Relaxed surfaces of Li3CoMn2O6 (C2)

Miller indices refer to the conventional cell with roughly a = 5.2 Å, b = 8.6 Å, c = 5.2 Å, beta = 112.1°. A slab's termination, or an adsorbate's site, needn't be the most stable one. Unless it was free, the lattice is the bulk crystal's, which may come from another functional.

A (10-1) slab with H2O added as an adsorbate (8 Co, 2 H, 24 Li, 16 Mn and 49 O atoms, net moment 2 μB), relaxed in r2SCAN+U with the first 24 atoms held:
99
Lattice="5.7784 8.6337 0 -5.7784 8.6337 0 0 0 21.1024" pbc="T T F"
O 1.614 4.345 6.03
O -4.152 7.231 6.021
O -1.579 7.232 6.014
O 1.627 7.232 6.021
O 4.201 7.23 6.015
O -1.626 10.054 5.985
O 4.154 10.054 5.983
O 1.615 12.978 6.029
Li -0.032 14.388 6.05
O -1.566 4.335 6.077
Li -0.031 5.746 6.05
Mn -2.854 5.782 6.056
Mn 2.924 5.782 6.057
Co -2.846 8.629 6.121
Li -0.083 8.634 6.149
Co 2.934 8.628 6.121
Mn -2.853 11.534 6.102
Mn 2.927 11.534 6.101
O -1.567 12.969 6.079
Li -0.07 2.916 6.182
Li 5.694 8.636 6.15
Li -0.071 11.557 6.181
O -4.175 10.067 6.265
O 1.605 10.067 6.264
O 0.101 2.77 8.134
Co 1.433 4.335 8.21
Li -1.524 4.391 8.232
O -3.012 5.864 8.223
O 2.776 5.865 8.23
O -5.623 8.667 8.195
O 0.157 8.67 8.203
Mn -4.323 10.094 8.229
Mn 1.45 10.1 8.235
O -2.978 11.431 8.233
O 0.093 11.409 8.151
O 2.793 11.433 8.23
Li -1.513 13.033 8.229
Co 1.424 12.971 8.219
Mn -4.347 7.217 8.259
Li -1.503 7.188 8.299
Mn 1.441 7.224 8.266
Li 4.279 7.19 8.309
O -3.031 8.676 8.265
O 2.746 8.681 8.271
Li -1.455 10.105 8.276
Li 4.32 10.105 8.269
O 0.028 5.855 8.429
O 0.009 14.477 8.45
O -4.418 10.17 10.151
O 1.358 10.175 10.162
Mn -0.056 2.902 10.319
O -1.36 4.36 10.315
Li -2.931 5.787 10.309
Li 2.848 5.791 10.318
Li -2.901 11.489 10.297
Li 2.881 11.51 10.295
O 1.234 4.343 10.391
Mn -0.063 5.776 10.359
O -4.477 7.101 10.427
O -1.405 7.105 10.359
O 4.371 7.126 10.382
Li -2.88 8.685 10.357
Co -0.043 8.651 10.386
Li 2.901 8.724 10.369
Co 5.738 8.662 10.382
O -1.39 10.181 10.376
O 4.389 10.187 10.365
Mn -0.061 11.54 10.354
O -1.378 13.004 10.439
O 1.221 12.988 10.412
Mn -0.055 14.431 10.396
O 1.291 7.084 10.456
O -0.209 5.735 12.326
O -0.133 14.485 12.335
Li 1.406 4.228 12.399
Li -4.311 7.183 12.401
Li 1.475 7.247 12.408
Co -1.552 4.312 12.469
Mn -1.53 7.197 12.492
Mn 4.272 7.256 12.494
O -2.821 8.604 12.513
O 2.962 8.667 12.524
Mn -1.553 10.06 12.54
Mn 4.237 10.118 12.538
Co -1.545 12.961 12.548
Li 1.478 12.959 12.465
O -0.247 2.931 12.571
O -2.766 5.729 12.608
O 3.035 5.781 12.632
O -0.223 8.637 12.562
O 5.561 8.702 12.564
Li -4.344 10.019 12.57
Li 1.379 10.099 12.575
O -0.236 11.506 12.58
O 2.957 11.557 12.584
O -2.9 11.423 12.665
H -2.487 12.046 14.386
O -1.845 12.699 14.751
H -2.378 13.461 15.005

A (10-1) slab with H2O added as an adsorbate (8 Co, 2 H, 24 Li, 16 Mn and 49 O atoms, net moment 2 μB), relaxed in r2SCAN+U with the first 24 atoms held:
99
Lattice="5.7784 8.6337 0 -5.7784 8.6337 0 0 0 21.1024" pbc="T T F"
O 1.614 4.345 6.03
O -4.152 7.231 6.021
O -1.579 7.232 6.014
O 1.627 7.232 6.021
O 4.201 7.23 6.015
O -1.626 10.054 5.985
O 4.154 10.054 5.983
O 1.615 12.978 6.029
Li -0.032 14.388 6.05
O -1.566 4.335 6.077
Li -0.031 5.746 6.05
Mn -2.854 5.782 6.056
Mn 2.924 5.782 6.057
Co -2.846 8.629 6.121
Li -0.083 8.634 6.149
Co 2.934 8.628 6.121
Mn -2.853 11.534 6.102
Mn 2.927 11.534 6.101
O -1.567 12.969 6.079
Li -0.07 2.916 6.182
Li 5.694 8.636 6.15
Li -0.071 11.557 6.181
O -4.175 10.067 6.265
O 1.605 10.067 6.264
O 0.106 2.768 8.137
Co 1.433 4.337 8.212
Li -1.524 4.392 8.234
O -3.019 5.865 8.225
O 2.777 5.861 8.23
O -5.618 8.668 8.203
O 0.163 8.669 8.196
Mn -4.319 10.096 8.235
Mn 1.457 10.097 8.234
O -2.973 11.434 8.234
O 0.094 11.41 8.157
O 2.798 11.434 8.228
Li -1.518 13.029 8.188
Co 1.424 12.968 8.222
Mn -4.35 7.215 8.266
Li -1.506 7.191 8.298
Mn 1.443 7.221 8.264
Li 4.272 7.184 8.322
O -3.032 8.674 8.268
O 2.752 8.679 8.266
Li -1.45 10.107 8.276
Li 4.325 10.106 8.271
O 0.021 5.855 8.423
O -0.005 14.464 8.465
O 1.381 10.161 10.149
O -4.411 10.173 10.163
Mn -0.057 2.911 10.325
O -1.367 4.366 10.314
Li -2.938 5.785 10.329
Li -2.893 11.507 10.324
Li 2.888 11.509 10.292
O 1.225 4.356 10.383
Mn -0.074 5.784 10.353
Li 2.832 5.802 10.369
O -1.415 7.114 10.354
O 1.281 7.087 10.445
O 4.368 7.126 10.374
Li -2.859 8.702 10.351
Co -0.036 8.651 10.379
Li 2.906 8.734 10.361
Co 5.737 8.661 10.388
O -1.377 10.179 10.352
O 4.395 10.19 10.366
Mn -0.054 11.531 10.36
O 1.211 12.985 10.409
Mn -0.069 14.428 10.404
O -4.494 7.086 10.45
O -1.405 12.999 10.535
O -0.216 5.753 12.319
O -0.193 14.425 12.343
Li 1.498 4.323 12.371
Li -4.315 7.221 12.422
Li 1.468 7.241 12.396
Co -1.544 4.321 12.471
Mn -1.535 7.219 12.487
Mn 4.243 7.248 12.493
O -2.817 8.65 12.503
O 2.957 8.678 12.522
Li -4.327 10.075 12.496
Mn -1.52 10.097 12.512
Mn 4.247 10.117 12.54
O -0.197 11.508 12.522
Li 1.457 12.937 12.472
Co -1.496 12.968 12.464
O -0.234 2.931 12.564
O -2.765 5.744 12.609
O 2.992 5.794 12.593
O -0.217 8.649 12.556
O 5.558 8.684 12.56
Li 1.406 10.09 12.562
O -2.8 11.53 12.561
O 2.971 11.562 12.589
H -2.317 13.757 14.336
O -1.661 13.028 14.433
H -2.211 12.226 14.484

A (10-1) slab with H2O added as an adsorbate (8 Co, 2 H, 24 Li, 16 Mn and 49 O atoms), relaxed in r2SCAN+U with the first 24 atoms held:
99
Lattice="5.7784 8.6337 0 -5.7784 8.6337 0 0 0 21.1024" pbc="T T F"
O 1.614 4.345 6.03
O -4.152 7.231 6.021
O -1.579 7.232 6.014
O 1.627 7.232 6.021
O 4.201 7.23 6.015
O -1.626 10.054 5.985
O 4.154 10.054 5.983
O 1.615 12.978 6.029
Li -0.032 14.388 6.05
O -1.566 4.335 6.077
Li -0.031 5.746 6.05
Mn -2.854 5.782 6.056
Mn 2.924 5.782 6.057
Co -2.846 8.629 6.121
Li -0.083 8.634 6.149
Co 2.934 8.628 6.121
Mn -2.853 11.534 6.102
Mn 2.927 11.534 6.101
O -1.567 12.969 6.079
Li -0.07 2.916 6.182
Li 5.694 8.636 6.15
Li -0.071 11.557 6.181
O -4.175 10.067 6.265
O 1.605 10.067 6.264
O 0.102 2.771 8.137
O 0.099 11.405 8.141
Co 1.431 4.337 8.21
Li -1.523 4.39 8.234
O -3.013 5.866 8.225
O 2.769 5.867 8.224
O -5.622 8.671 8.202
O 0.157 8.672 8.201
Mn -4.324 10.096 8.233
Mn 1.453 10.098 8.234
O -2.98 11.429 8.229
O 2.797 11.431 8.23
Li -1.52 13.031 8.242
Co 1.427 12.97 8.213
Mn -4.345 7.221 8.266
Li -1.507 7.188 8.3
Mn 1.438 7.224 8.265
Li 4.272 7.189 8.307
O -3.033 8.677 8.27
O 2.747 8.679 8.271
Li -1.454 10.105 8.271
Li 4.323 10.103 8.271
O 0.02 5.855 8.43
O 0.016 14.487 8.437
O -4.414 10.174 10.164
O 1.359 10.173 10.163
Mn -0.055 2.906 10.327
O -1.363 4.36 10.321
Li -2.945 5.786 10.321
Li 2.845 5.783 10.333
Li -2.881 11.514 10.274
Mn -0.063 11.545 10.341
Li 2.885 11.507 10.289
O -1.373 12.996 10.34
O 1.229 4.352 10.392
Mn -0.071 5.781 10.358
O -1.415 7.11 10.362
O 4.361 7.116 10.368
Li -2.878 8.705 10.358
Co -0.05 8.653 10.381
Li 2.904 8.712 10.358
Co 5.732 8.653 10.386
O -1.394 10.183 10.372
O 4.393 10.184 10.37
O 1.222 12.989 10.398
Mn -0.077 14.411 10.37
O -4.499 7.088 10.459
O 1.281 7.087 10.454
O -0.218 5.747 12.327
O -0.212 14.4 12.34
Li 1.462 4.321 12.402
Li -4.324 7.219 12.416
Li 1.456 7.247 12.406
Co -1.548 4.312 12.472
Mn -1.54 7.211 12.491
Mn 4.237 7.228 12.491
O -2.824 8.644 12.518
O 2.952 8.661 12.517
Li -4.359 10.053 12.536
Mn -1.535 10.086 12.533
Li 1.417 10.079 12.535
Mn 4.24 10.105 12.539
O -0.228 11.53 12.542
Li 1.473 12.947 12.452
O -0.24 2.92 12.574
O -2.769 5.736 12.611
O 3 5.763 12.628
O -0.226 8.65 12.558
O 5.551 8.671 12.566
O 2.964 11.551 12.582
Co -1.518 12.96 12.572
O -2.822 11.524 12.664
H -2.46 12.156 14.544
O -1.826 12.832 14.851
H -2.354 13.634 14.938

A (10-1) slab with H2O added as an adsorbate (8 Co, 2 H, 24 Li, 16 Mn and 49 O atoms), relaxed in r2SCAN+U with the first 24 atoms held:
99
Lattice="5.7784 8.6337 0 -5.7784 8.6337 0 0 0 21.1024" pbc="T T F"
O 1.614 4.345 6.03
O -4.152 7.231 6.021
O -1.579 7.232 6.014
O 1.627 7.232 6.021
O 4.201 7.23 6.015
O -1.626 10.054 5.985
O 4.154 10.054 5.983
O 1.615 12.978 6.029
Li -0.032 14.388 6.05
O -1.566 4.335 6.077
Li -0.031 5.746 6.05
Mn -2.854 5.782 6.056
Mn 2.924 5.782 6.057
Co -2.846 8.629 6.121
Li -0.083 8.634 6.149
Co 2.934 8.628 6.121
Mn -2.853 11.534 6.102
Mn 2.927 11.534 6.101
O -1.567 12.969 6.079
Li -0.07 2.916 6.182
Li 5.694 8.636 6.15
Li -0.071 11.557 6.181
O -4.175 10.067 6.265
O 1.605 10.067 6.264
O 0.104 2.766 8.126
Co 1.442 4.327 8.211
Li -1.498 4.388 8.226
O -2.997 5.861 8.207
O 2.778 5.866 8.218
Mn -4.343 7.215 8.246
O -5.623 8.663 8.189
O 0.169 8.67 8.204
Mn -4.324 10.091 8.227
O -2.979 11.423 8.222
O 2.787 11.427 8.23
Co 1.442 12.984 8.223
Li -1.503 7.17 8.288
Mn 1.445 7.211 8.259
Li 4.296 7.169 8.303
O -3.029 8.67 8.257
O 2.746 8.689 8.273
Li -1.491 10.084 8.283
Mn 1.468 10.085 8.255
Li 4.337 10.104 8.276
O 0.08 11.424 8.327
Li -1.531 13.043 8.262
O 0.031 5.845 8.406
O 0.03 14.477 8.406
O -4.409 10.157 10.139
O 1.356 10.18 10.173
Mn -0.041 2.894 10.322
O -1.352 4.347 10.291
Li -2.918 5.775 10.307
Mn -0.064 5.764 10.343
O -1.415 7.084 10.33
O 4.369 7.094 10.344
Li -2.918 8.614 10.347
O -1.356 10.17 10.288
O 4.401 10.181 10.344
Li -2.9 11.48 10.344
Mn -0.052 11.511 10.318
Li 2.913 11.515 10.302
O -1.314 12.934 10.304
O 1.245 4.343 10.38
Li 2.824 5.798 10.39
O -4.469 7.086 10.411
O 1.287 7.077 10.429
Co -0.043 8.616 10.37
Co 5.741 8.645 10.379
Li 2.943 8.681 10.374
O 1.23 12.959 10.38
Mn -0.051 14.421 10.376
O -0.095 11.389 12.219
O -0.214 5.724 12.3
O -0.141 14.475 12.288
Li 1.481 4.262 12.402
Li -4.349 7.181 12.399
Li 1.49 7.212 12.416
Mn -1.535 10.033 12.447
Li 1.45 10.06 12.444
Li 1.505 12.951 12.4
Co -1.534 4.301 12.457
Mn -1.536 7.173 12.471
Mn 4.242 7.242 12.491
O -2.814 8.591 12.479
O -0.221 8.599 12.506
O 2.968 8.696 12.478
O 5.572 8.689 12.533
Li -4.311 10.034 12.549
Mn 4.263 10.11 12.526
O -2.85 11.378 12.531
Co -1.514 12.934 12.519
O -0.221 2.927 12.554
O -2.769 5.709 12.576
O 2.982 11.553 12.556
O 2.935 5.886 12.655
H 3.322 5.191 14.337
O -1.857 13.143 14.72
H -2.419 12.369 14.848

A (10-1) slab with H2O added as an adsorbate (8 Co, 2 H, 24 Li, 16 Mn and 49 O atoms), relaxed in r2SCAN+U with the first 24 atoms held:
99
Lattice="5.7784 8.6337 0 -5.7784 8.6337 0 0 0 21.1024" pbc="T T F"
O 1.614 4.345 6.03
O -4.152 7.231 6.021
O -1.579 7.232 6.014
O 1.627 7.232 6.021
O 4.201 7.23 6.015
O -1.626 10.054 5.985
O 4.154 10.054 5.983
O 1.615 12.978 6.029
Li -0.032 14.388 6.05
O -1.566 4.335 6.077
Li -0.031 5.746 6.05
Mn -2.854 5.782 6.056
Mn 2.924 5.782 6.057
Co -2.846 8.629 6.121
Li -0.083 8.634 6.149
Co 2.934 8.628 6.121
Mn -2.853 11.534 6.102
Mn 2.927 11.534 6.101
O -1.567 12.969 6.079
Li -0.07 2.916 6.182
Li 5.694 8.636 6.15
Li -0.071 11.557 6.181
O -4.175 10.067 6.265
O 1.605 10.067 6.264
O 0.103 2.762 8.125
Co 1.439 4.326 8.211
Li -1.494 4.389 8.227
O -2.996 5.861 8.206
O 2.778 5.867 8.219
Mn -4.34 7.217 8.245
O -5.622 8.663 8.19
O 0.167 8.672 8.205
Mn -4.324 10.092 8.227
O -2.979 11.422 8.222
O 2.787 11.426 8.23
Co 1.443 12.984 8.22
Li -1.499 7.169 8.29
Mn 1.442 7.21 8.26
Li 4.296 7.172 8.301
O -3.027 8.671 8.256
O 2.744 8.688 8.276
Li -1.491 10.083 8.282
Mn 1.468 10.084 8.255
Li 4.338 10.107 8.281
O 0.08 11.424 8.327
Li -1.535 13.044 8.256
O 0.031 5.848 8.405
O 0.031 14.481 8.405
O -4.405 10.154 10.14
O 1.352 10.183 10.177
Mn -0.038 2.899 10.331
O -1.355 4.349 10.292
Li -2.909 5.777 10.3
Mn -0.059 5.759 10.349
O -1.413 7.088 10.33
Li -2.903 8.619 10.342
O -1.359 10.174 10.29
O 4.401 10.179 10.348
Li -2.921 11.483 10.343
Mn -0.054 11.511 10.314
Li 2.915 11.514 10.3
O -1.318 12.94 10.285
O 1.24 4.343 10.369
Li 2.809 5.798 10.37
O -4.467 7.086 10.41
O 1.292 7.075 10.435
O 4.373 7.094 10.352
Co -0.042 8.615 10.37
Co 5.744 8.648 10.376
Li 2.95 8.671 10.377
O 1.228 12.959 10.373
Mn -0.047 14.423 10.371
O -0.112 11.414 12.218
O -0.227 5.725 12.292
O -0.133 14.456 12.291
Li -4.326 7.161 12.392
Li 1.499 7.212 12.415
Li 1.45 10.063 12.439
Co -1.602 12.957 12.405
Li 1.482 12.953 12.392
Co -1.546 4.306 12.461
Mn -1.531 7.175 12.471
Mn 4.275 7.253 12.506
O -2.807 8.596 12.481
O -0.213 8.607 12.505
O 2.978 8.69 12.485
O 5.589 8.701 12.537
Li -4.294 9.987 12.543
Mn -1.527 10.038 12.456
Mn 4.257 10.11 12.527
O -2.839 11.383 12.547
O -0.243 2.921 12.552
O -2.777 5.716 12.577
O 2.969 11.553 12.558
Li 1.34 4.108 12.744
O 2.991 5.902 12.696
H 2.271 5.374 14.139
O 1.591 4.837 14.625
H 2.075 4.282 15.239

A (10-1) slab (8 Co, 24 Li, 16 Mn and 48 O atoms), relaxed in r2SCAN+U with the first 24 atoms held:
96
Lattice="5.7784 8.6337 0 -5.7784 8.6337 0 0 0 21.1024" pbc="T T F"
O 1.614 4.345 6.03
O -4.152 7.231 6.021
O -1.579 7.232 6.014
O 1.627 7.232 6.021
O 4.201 7.23 6.015
O -1.626 10.054 5.985
O 4.154 10.054 5.983
O 1.615 12.978 6.029
Li -0.032 14.388 6.05
O -1.566 4.335 6.077
Li -0.031 5.746 6.05
Mn -2.854 5.782 6.056
Mn 2.924 5.782 6.057
Co -2.846 8.629 6.121
Li -0.083 8.634 6.149
Co 2.934 8.628 6.121
Mn -2.853 11.534 6.102
Mn 2.927 11.534 6.101
O -1.567 12.969 6.079
Li -0.07 2.916 6.182
Li 5.694 8.636 6.15
Li -0.071 11.557 6.181
O -4.175 10.067 6.265
O 1.605 10.067 6.264
O 0.103 2.766 8.128
Co 1.441 4.327 8.214
Li -1.497 4.387 8.228
O -2.996 5.862 8.206
O 2.777 5.866 8.218
Mn -4.34 7.217 8.245
O -5.623 8.663 8.19
O 0.168 8.671 8.204
Mn -4.325 10.092 8.228
O -2.98 11.423 8.221
O 2.788 11.425 8.229
Co 1.445 12.984 8.22
Li -1.503 7.171 8.291
Mn 1.443 7.211 8.26
Li 4.297 7.171 8.301
O -3.028 8.672 8.258
O 2.745 8.688 8.274
Li -1.492 10.084 8.282
Mn 1.469 10.083 8.255
Li 4.338 10.103 8.279
O 0.082 11.423 8.325
Li -1.531 13.045 8.252
O 0.029 5.844 8.408
O 0.034 14.48 8.4
O -4.41 10.156 10.139
O 1.355 10.18 10.175
Mn -0.042 2.893 10.328
O -1.354 4.346 10.294
Li -2.916 5.775 10.307
Mn -0.066 5.764 10.347
O -1.418 7.085 10.333
O 4.376 7.094 10.338
Li -2.919 8.618 10.35
O -1.356 10.173 10.287
O 4.4 10.178 10.347
Li -2.907 11.478 10.335
Mn -0.051 11.511 10.311
Li 2.914 11.513 10.302
O -1.311 12.937 10.276
O 1.241 4.343 10.385
Li 2.818 5.806 10.385
O -4.467 7.085 10.412
O 1.282 7.079 10.429
Co -0.046 8.617 10.372
Co 5.743 8.645 10.384
Li 2.944 8.676 10.377
O 1.232 12.957 10.374
Mn -0.047 14.421 10.368
O -0.112 11.411 12.219
O -0.218 5.727 12.303
O -0.142 14.453 12.286
Li -4.353 7.183 12.399
Li 1.495 7.191 12.419
Li 1.444 10.055 12.441
Li 1.5 12.95 12.389
Co -1.581 12.955 12.418
Co -1.538 4.298 12.461
Li 1.481 4.276 12.452
Mn -1.539 7.177 12.474
Mn 4.235 7.223 12.491
O -2.817 8.599 12.482
O -0.226 8.607 12.508
O 2.962 8.683 12.479
O 5.566 8.677 12.54
Mn -1.538 10.042 12.452
Mn 4.257 10.099 12.529
O -2.843 11.397 12.521
O -0.228 2.919 12.556
O -2.773 5.709 12.579
O 2.948 5.855 12.589
Li -4.313 10.048 12.575
O 2.976 11.549 12.558
